Relaxed structures from a DFT study of a single Cu adatom on Cu(100) with Zn in a quarter of its top layer

They can include metastable forms and reference structures, such as a clean host or a free molecule. Learned potentials proposed many of the starting structures, and made any amorphous part.

A clean slab (Cu76Zn4), relaxed in r2SCAN+rVV10 with the first 32 atoms held:
80
Lattice="10.0709 0 0 0 10.0709 0 0 0 22.6" pbc="T T F"
Cu 0 0 2
Cu 2.518 0 2
Cu 5.035 0 2
Cu 7.553 0 2
Cu 0 2.518 2
Cu 2.518 2.518 2
Cu 5.035 2.518 2
Cu 7.553 2.518 2
Cu 0 5.035 2
Cu 2.518 5.035 2
Cu 5.035 5.035 2
Cu 7.553 5.035 2
Cu 0 7.553 2
Cu 2.518 7.553 2
Cu 5.035 7.553 2
Cu 7.553 7.553 2
Cu 1.259 1.259 3.78
Cu 3.776 1.259 3.78
Cu 6.294 1.259 3.78
Cu 8.812 1.259 3.78
Cu 1.259 3.776 3.78
Cu 3.776 3.776 3.78
Cu 6.294 3.776 3.78
Cu 8.812 3.776 3.78
Cu 1.259 6.294 3.78
Cu 3.776 6.294 3.78
Cu 6.294 6.294 3.78
Cu 8.812 6.294 3.78
Cu 1.259 8.812 3.78
Cu 3.776 8.812 3.78
Cu 6.294 8.812 3.78
Cu 8.812 8.812 3.78
Cu 0 0 5.566
Cu 2.518 0 5.569
Cu 5.035 0 5.566
Cu 7.553 0 5.569
Cu 0 2.518 5.569
Cu 2.518 2.518 5.555
Cu 5.035 2.518 5.569
Cu 7.553 2.518 5.555
Cu 0 5.035 5.566
Cu 2.518 5.035 5.569
Cu 5.035 5.035 5.566
Cu 7.553 5.035 5.569
Cu 0 7.553 5.569
Cu 2.518 7.553 5.555
Cu 5.035 7.553 5.569
Cu 7.553 7.553 5.555
Cu 1.261 1.261 7.35
Cu 3.774 1.261 7.35
Cu 6.297 1.261 7.35
Cu 8.81 1.261 7.35
Cu 1.261 3.774 7.35
Cu 3.774 3.774 7.35
Cu 6.297 3.774 7.35
Cu 8.81 3.774 7.35
Cu 1.261 6.297 7.35
Cu 3.774 6.297 7.35
Cu 6.297 6.297 7.35
Cu 8.81 6.297 7.35
Cu 1.261 8.81 7.35
Cu 3.774 8.81 7.35
Cu 6.297 8.81 7.35
Cu 8.81 8.81 7.35
Cu 2.518 0 9.086
Cu 7.553 0 9.086
Cu 0 2.518 9.086
Cu 2.518 2.518 9.089
Cu 5.035 2.518 9.086
Cu 7.553 2.518 9.089
Cu 2.518 5.035 9.086
Cu 7.553 5.035 9.086
Cu 0 7.553 9.086
Cu 2.518 7.553 9.089
Cu 5.035 7.553 9.086
Cu 7.553 7.553 9.089
Zn 0 0 9.181
Zn 5.035 0 9.181
Zn 0 5.035 9.181
Zn 5.035 5.035 9.181

A clean slab (Cu76Zn4), relaxed in PBEsol with the first 32 atoms held:
80
Lattice="10.08 0 0 0 10.08 0 0 0 22.6203" pbc="T T F"
Cu 0 0 2.002
Cu 2.52 0 2.002
Cu 5.04 0 2.002
Cu 7.56 0 2.002
Cu 0 2.52 2.002
Cu 2.52 2.52 2.002
Cu 5.04 2.52 2.002
Cu 7.56 2.52 2.002
Cu 0 5.04 2.002
Cu 2.52 5.04 2.002
Cu 5.04 5.04 2.002
Cu 7.56 5.04 2.002
Cu 0 7.56 2.002
Cu 2.52 7.56 2.002
Cu 5.04 7.56 2.002
Cu 7.56 7.56 2.002
Cu 1.26 1.26 3.784
Cu 3.78 1.26 3.784
Cu 6.3 1.26 3.784
Cu 8.82 1.26 3.784
Cu 1.26 3.78 3.784
Cu 3.78 3.78 3.784
Cu 6.3 3.78 3.784
Cu 8.82 3.78 3.784
Cu 1.26 6.3 3.784
Cu 3.78 6.3 3.784
Cu 6.3 6.3 3.784
Cu 8.82 6.3 3.784
Cu 1.26 8.82 3.784
Cu 3.78 8.82 3.784
Cu 6.3 8.82 3.784
Cu 8.82 8.82 3.784
Cu 0 0 5.569
Cu 2.52 0 5.572
Cu 5.04 0 5.569
Cu 7.56 0 5.572
Cu 0 2.52 5.572
Cu 2.52 2.52 5.558
Cu 5.04 2.52 5.572
Cu 7.56 2.52 5.558
Cu 0 5.04 5.569
Cu 2.52 5.04 5.572
Cu 5.04 5.04 5.569
Cu 7.56 5.04 5.572
Cu 0 7.56 5.572
Cu 2.52 7.56 5.558
Cu 5.04 7.56 5.572
Cu 7.56 7.56 5.558
Cu 1.262 1.262 7.353
Cu 3.778 1.262 7.353
Cu 6.302 1.262 7.353
Cu 8.818 1.262 7.353
Cu 1.262 3.778 7.353
Cu 3.778 3.778 7.353
Cu 6.302 3.778 7.353
Cu 8.818 3.778 7.353
Cu 1.262 6.302 7.353
Cu 3.778 6.302 7.353
Cu 6.302 6.302 7.353
Cu 8.818 6.302 7.353
Cu 1.262 8.818 7.353
Cu 3.778 8.818 7.353
Cu 6.302 8.818 7.353
Cu 8.818 8.818 7.353
Cu 2.52 0 9.085
Cu 7.56 0 9.085
Cu 0 2.52 9.085
Cu 2.52 2.52 9.089
Cu 5.04 2.52 9.085
Cu 7.56 2.52 9.089
Cu 2.52 5.04 9.085
Cu 7.56 5.04 9.085
Cu 0 7.56 9.085
Cu 2.52 7.56 9.089
Cu 5.04 7.56 9.085
Cu 7.56 7.56 9.089
Zn 0 0 9.182
Zn 5.04 0 9.182
Zn 0 5.04 9.182
Zn 5.04 5.04 9.182

A clean slab (Cu76Zn4), relaxed in RPBE with the first 32 atoms held:
80
Lattice="10.3891 0 0 0 10.3891 0 0 0 23.3142" pbc="T T F"
Cu 0 0 2.063
Cu 2.597 0 2.063
Cu 5.194 0 2.063
Cu 7.792 0 2.063
Cu 0 2.597 2.063
Cu 2.597 2.597 2.063
Cu 5.194 2.597 2.063
Cu 7.792 2.597 2.063
Cu 0 5.194 2.063
Cu 2.597 5.194 2.063
Cu 5.194 5.194 2.063
Cu 7.792 5.194 2.063
Cu 0 7.792 2.063
Cu 2.597 7.792 2.063
Cu 5.194 7.792 2.063
Cu 7.792 7.792 2.063
Cu 1.299 1.299 3.9
Cu 3.896 1.299 3.9
Cu 6.493 1.299 3.9
Cu 9.09 1.299 3.9
Cu 1.299 3.896 3.9
Cu 3.896 3.896 3.9
Cu 6.493 3.896 3.9
Cu 9.09 3.896 3.9
Cu 1.299 6.493 3.9
Cu 3.896 6.493 3.9
Cu 6.493 6.493 3.9
Cu 9.09 6.493 3.9
Cu 1.299 9.09 3.9
Cu 3.896 9.09 3.9
Cu 6.493 9.09 3.9
Cu 9.09 9.09 3.9
Cu 0 0 5.739
Cu 2.597 0 5.743
Cu 5.194 0 5.739
Cu 7.792 0 5.743
Cu 0 2.597 5.743
Cu 2.597 2.597 5.724
Cu 5.194 2.597 5.743
Cu 7.792 2.597 5.724
Cu 0 5.194 5.739
Cu 2.597 5.194 5.743
Cu 5.194 5.194 5.739
Cu 7.792 5.194 5.743
Cu 0 7.792 5.743
Cu 2.597 7.792 5.724
Cu 5.194 7.792 5.743
Cu 7.792 7.792 5.724
Cu 1.302 1.302 7.575
Cu 3.893 1.302 7.575
Cu 6.496 1.302 7.575
Cu 9.087 1.302 7.575
Cu 1.302 3.893 7.575
Cu 3.893 3.893 7.575
Cu 6.496 3.893 7.575
Cu 9.087 3.893 7.575
Cu 1.302 6.496 7.575
Cu 3.893 6.496 7.575
Cu 6.496 6.496 7.575
Cu 9.087 6.496 7.575
Cu 1.302 9.087 7.575
Cu 3.893 9.087 7.575
Cu 6.496 9.087 7.575
Cu 9.087 9.087 7.575
Cu 2.597 0 9.355
Cu 7.792 0 9.355
Cu 0 2.597 9.355
Cu 2.597 2.597 9.36
Cu 5.194 2.597 9.355
Cu 7.792 2.597 9.36
Cu 2.597 5.194 9.355
Cu 7.792 5.194 9.355
Cu 0 7.792 9.355
Cu 2.597 7.792 9.36
Cu 5.194 7.792 9.355
Cu 7.792 7.792 9.36
Zn 0 0 9.459
Zn 5.194 0 9.459
Zn 0 5.194 9.459
Zn 5.194 5.194 9.459
